Relaxed crystal structures

Ti2MoFe (Fm-3m), relaxed in r2SCAN:
{"group": "Fm-3m", "cell": {"a": 6.163}, "sites": [["Ti", "8c", 0.25, 0.25, 0.25], ["Mo", "4a", 0, 0, 0], ["Fe", "4b", 0.5, 0.5, 0.5]]}

MoRuBe2 (Fm-3m), relaxed in PBE:
{"group": "Fm-3m", "cell": {"a": 5.667}, "sites": [["Be", "8c", 0.25, 0.25, 0.25], ["Mo", "4a", 0, 0, 0], ["Ru", "4b", 0.5, 0.5, 0.5]]}

MoRu2Be (Fm-3m), relaxed in PBE:
{"group": "Fm-3m", "cell": {"a": 5.958}, "sites": [["Ru", "8c", 0.25, 0.25, 0.25], ["Mo", "4a", 0, 0, 0], ["Be", "4b", 0.5, 0.5, 0.5]]}

Ti2MoRh (Fm-3m), relaxed in r2SCAN:
{"group": "Fm-3m", "cell": {"a": 6.214}, "sites": [["Ti", "8c", 0.25, 0.25, 0.25], ["Mo", "4a", 0, 0, 0], ["Rh", "4b", 0.5, 0.5, 0.5]]}

MoTc2Si (Fm-3m), relaxed in PBE:
{"group": "Fm-3m", "cell": {"a": 6.091}, "sites": [["Tc", "8c", 0.25, 0.25, 0.25], ["Mo", "4a", 0, 0, 0], ["Si", "4b", 0.5, 0.5, 0.5]]}

ScMoTc2 (Fm-3m), relaxed in r2SCAN:
{"group": "Fm-3m", "cell": {"a": 6.294}, "sites": [["Tc", "8c", 0.25, 0.25, 0.25], ["Mo", "4a", 0, 0, 0], ["Sc", "4b", 0.5, 0.5, 0.5]]}
